Relaxed structures: P-3m1 CaMg2Sb2(0001) on F-43m AgI(111)B

4 cells of CaMg2Sb2(0001) on 4 of AgI(111)B, with [1-210] along [10-1]; the film is strained by −1.0% and −1.0% in the plane and +0.7% along its normal. The learned potential PET-MAD placed the film on the substrate, for up to three pairs of terminations. DFT then relaxed up to 6 Å on each side of the interface, with the rest of the substrate held and the rest of the film rigid, and the same atoms of each slab alone.

The interface (24 Ag, 12 Ca, 24 I, 24 Mg and 24 Sb atoms), relaxed in r2SCAN+rVV10:
108
Lattice="9.2098 0 0 -4.6049 7.9759 0 0 0 56" pbc="T T F"
I 6.871 2.303 6.879
I 2.266 2.482 6.933
I 0.183 6.131 6.859
I 4.416 6.168 6.88
Ag 4.435 0.828 7.417
Ag 0.077 0.861 7.536
Ag -2.313 5.095 7.57
Ag 2.315 1.248 9.475
Ag 6.909 1.225 9.492
Ag -0.002 5.237 9.51
Ag 4.601 5.226 9.505
I 0 2.659 10.614
I 4.605 2.659 10.614
I -2.302 6.647 10.614
I 2.302 6.647 10.614
Ag 0 2.659 13.434
Ag 4.605 2.659 13.434
Ag -2.302 6.647 13.434
Ag 2.302 6.647 13.434
I 0 0 14.374
I 4.605 0 14.374
I -2.302 3.988 14.374
I 2.302 3.988 14.374
Ag 0 0 17.194
Ag 4.605 0 17.194
Ag -2.302 3.988 17.194
Ag 2.302 3.988 17.194
I 2.302 1.329 18.134
I 6.907 1.329 18.134
I 0 5.317 18.134
I 4.605 5.317 18.134
Ag 2.302 1.329 20.953
Ag 6.907 1.329 20.953
Ag 0 5.317 20.953
Ag 4.605 5.317 20.953
I 4.608 2.659 21.875
I -2.301 6.644 21.875
I 2.307 6.644 21.873
I 0.003 2.656 21.997
Ag 4.615 2.668 24.686
Ag -2.288 6.634 24.687
Ag 2.332 6.624 24.684
Ag 0.003 2.643 24.899
I 0.024 7.969 25.576
I 2.347 3.995 25.675
I 6.88 4.003 25.677
I 4.623 7.915 25.674
Ag 0.008 2.644 28.424
Mg 0.01 7.96 28.453
Mg 2.426 4.045 28.618
Mg 6.791 4.045 28.621
Mg 4.609 7.825 28.618
Sb 2.322 1.308 29.44
Sb 6.903 1.315 29.45
Sb 0.002 5.314 29.45
Sb 4.609 5.305 29.644
Ca 4.608 2.645 31.403
Ca -2.298 6.635 31.403
Ca 2.304 6.635 31.402
Ca 0.004 2.646 31.517
Sb 2.31 3.978 33.292
Sb 6.907 3.978 33.293
Sb 0.004 7.963 33.262
Sb 4.609 7.959 33.292
Mg 2.306 1.317 34.226
Mg 6.911 1.317 34.226
Mg 0.004 5.305 34.226
Mg 4.608 5.305 34.226
Mg 2.306 3.975 36.197
Mg 6.911 3.975 36.197
Mg 0.004 7.963 36.197
Mg 4.609 7.963 36.197
Sb 2.306 1.317 37.139
Sb 6.911 1.317 37.139
Sb 0.004 5.305 37.139
Sb 4.609 5.305 37.139
Ca 0.004 2.646 39.006
Ca 4.609 2.646 39.006
Ca -2.299 6.634 39.006
Ca 2.306 6.634 39.006
Sb 2.306 3.975 40.874
Sb 6.911 3.975 40.874
Sb 0.004 7.963 40.874
Sb 4.609 7.963 40.874
Mg 2.306 1.317 41.816
Mg 6.911 1.317 41.816
Mg 0.004 5.305 41.816
Mg 4.608 5.305 41.816
Mg 2.306 3.975 43.786
Mg 6.911 3.975 43.786
Mg 0.004 7.963 43.786
Mg 4.609 7.963 43.786
Sb 2.306 1.317 44.728
Sb 6.911 1.317 44.728
Sb 0.004 5.305 44.728
Sb 4.609 5.305 44.728
Ca 0.004 2.65 46.57
Ca 4.609 2.65 46.57
Ca -2.298 6.638 46.57
Ca 2.306 6.638 46.57
Sb 2.303 3.976 48.533
Sb 6.908 3.976 48.533
Sb 0.001 7.964 48.533
Sb 4.606 7.964 48.533
Mg 2.301 1.317 49.161
Mg 6.906 1.317 49.161
Mg -0.001 5.305 49.161
Mg 4.604 5.305 49.161

The strained slab of P-3m1 CaMg2Sb2(0001) alone (12 Ca, 24 Mg and 24 Sb atoms), relaxed in r2SCAN+rVV10:
60
Lattice="9.2098 0 0 -4.6049 7.9759 0 0 0 33.6" pbc="T T F"
Mg 2.305 3.977 6.646
Mg 6.91 3.977 6.646
Mg 0.002 7.965 6.646
Mg 4.607 7.965 6.646
Sb 2.306 1.317 7.276
Sb 6.911 1.317 7.276
Sb 0.004 5.305 7.276
Sb 4.609 5.305 7.276
Ca 0.006 2.643 9.239
Ca 4.611 2.643 9.239
Ca -2.297 6.631 9.239
Ca 2.308 6.631 9.239
Sb 2.307 3.971 11.082
Sb 6.912 3.971 11.082
Sb 0.004 7.959 11.082
Sb 4.609 7.959 11.082
Mg 2.306 1.314 12.019
Mg 6.911 1.314 12.019
Mg 0.004 5.302 12.019
Mg 4.608 5.302 12.019
Mg 2.306 3.972 13.989
Mg 6.911 3.972 13.989
Mg 0.004 7.96 13.989
Mg 4.609 7.96 13.989
Sb 2.306 1.314 14.931
Sb 6.911 1.314 14.931
Sb 0.004 5.302 14.931
Sb 4.609 5.302 14.931
Ca 0.004 2.643 16.798
Ca 4.609 2.643 16.798
Ca -2.299 6.631 16.798
Ca 2.306 6.631 16.798
Sb 2.306 3.972 18.666
Sb 6.911 3.972 18.666
Sb 0.004 7.96 18.666
Sb 4.608 7.96 18.666
Mg 2.306 1.314 19.608
Mg 6.911 1.314 19.608
Mg 0.004 5.302 19.608
Mg 4.608 5.302 19.608
Mg 2.306 3.972 21.578
Mg 6.911 3.972 21.578
Mg 0.004 7.96 21.578
Mg 4.609 7.96 21.578
Sb 2.306 1.314 22.521
Sb 6.911 1.314 22.521
Sb 0.004 5.302 22.521
Sb 4.609 5.302 22.521
Ca 0.004 2.647 24.362
Ca 4.609 2.647 24.362
Ca -2.299 6.635 24.362
Ca 2.306 6.635 24.362
Sb 2.303 3.973 26.326
Sb 6.908 3.973 26.326
Sb 0.001 7.961 26.326
Sb 4.606 7.961 26.326
Mg 2.301 1.314 26.954
Mg 6.906 1.314 26.954
Mg -0.001 5.302 26.954
Mg 4.603 5.302 26.954

The interface (24 Ag, 12 Ca, 24 I, 24 Mg and 24 Sb atoms), relaxed in r2SCAN+rVV10:
108
Lattice="9.2098 0 0 -4.6049 7.9759 0 0 0 60.48" pbc="T T F"
I -0.643 5.517 7.761
Ag 0.673 6.465 9.786
I 4.343 3.418 11.517
I -2.132 7.249 11.536
I -0.057 3.746 11.619
I 2.329 7.586 11.586
Ag 1.876 1.879 12.012
Ag 6.828 2.365 12.236
Ag 4.642 6.099 12.282
Ag 0 2.659 14.293
Ag 4.605 2.659 14.293
Ag -2.302 6.647 14.293
Ag 2.302 6.647 14.293
I 0 0 15.233
I 4.605 0 15.233
I -2.302 3.988 15.233
I 2.302 3.988 15.233
Ag 0 0 18.053
Ag 4.605 0 18.053
Ag -2.302 3.988 18.053
Ag 2.302 3.988 18.053
I 2.302 1.329 18.993
I 6.907 1.329 18.993
I 0 5.317 18.993
I 4.605 5.317 18.993
Ag 2.302 1.329 21.813
Ag 6.907 1.329 21.813
Ag 0 5.317 21.813
Ag 4.605 5.317 21.813
I 0 2.659 22.753
I 4.605 2.659 22.753
I -2.302 6.647 22.753
I 2.302 6.647 22.753
Ag 0.017 2.443 25.568
Ag -2.2 6.378 25.574
Ag 2.191 6.571 25.595
Ag 4.644 2.693 25.68
I 4.641 7.742 26.316
I -0.057 7.942 26.444
I -2.153 3.841 26.681
I 2.16 3.956 26.67
Ag 0.426 4.826 28.81
Ag 4.612 7.702 29.275
I 6.731 0.987 29.546
I 2.436 1.106 29.547
I 4.659 4.903 29.558
Ag -0.186 7.069 30.342
Ag -1.825 4.629 30.389
Mg 0.386 4.892 32.029
Mg 7.134 0.956 32.241
Mg 2.451 0.984 32.271
Mg 4.758 4.998 32.284
Sb -2.041 3.686 33.12
Sb 0.179 7.558 33.177
Sb 2.505 3.627 33.282
Sb 4.784 7.632 33.277
Ca 4.812 2.313 34.95
Ca 0.198 2.313 34.997
Ca -2.122 6.297 34.995
Ca 2.498 6.289 35.005
Sb 2.508 0.981 36.88
Sb 7.095 0.985 36.873
Sb 0.19 4.969 36.889
Sb 4.804 4.958 36.882
Mg 2.496 3.639 37.803
Mg 7.1 3.639 37.803
Mg 0.193 7.627 37.803
Mg 4.798 7.627 37.803
Mg 2.496 0.98 39.774
Mg 7.101 0.98 39.774
Mg 0.193 4.968 39.774
Mg 4.798 4.968 39.774
Sb 2.496 3.639 40.716
Sb 7.101 3.639 40.716
Sb 0.193 7.627 40.716
Sb 4.798 7.627 40.716
Ca 0.193 2.31 42.583
Ca 4.798 2.31 42.583
Ca -2.109 6.298 42.583
Ca 2.496 6.298 42.583
Sb 2.496 0.98 44.451
Sb 7.101 0.98 44.451
Sb 0.193 4.968 44.451
Sb 4.798 4.968 44.451
Mg 2.496 3.639 45.393
Mg 7.1 3.639 45.393
Mg 0.193 7.627 45.393
Mg 4.798 7.627 45.393
Mg 2.496 0.98 47.363
Mg 7.101 0.98 47.363
Mg 0.193 4.968 47.363
Mg 4.798 4.968 47.363
Sb 2.496 3.639 48.305
Sb 7.101 3.639 48.305
Sb 0.193 7.627 48.305
Sb 4.798 7.627 48.305
Ca 0.197 2.312 50.147
Ca 4.802 2.312 50.147
Ca -2.106 6.299 50.147
Ca 2.499 6.299 50.147
Sb 2.495 0.983 52.111
Sb 7.099 0.983 52.111
Sb 0.192 4.971 52.111
Sb 4.797 4.971 52.111
Mg 2.493 3.643 52.739
Mg 7.098 3.643 52.739
Mg 0.191 7.631 52.739
Mg 4.795 7.631 52.739
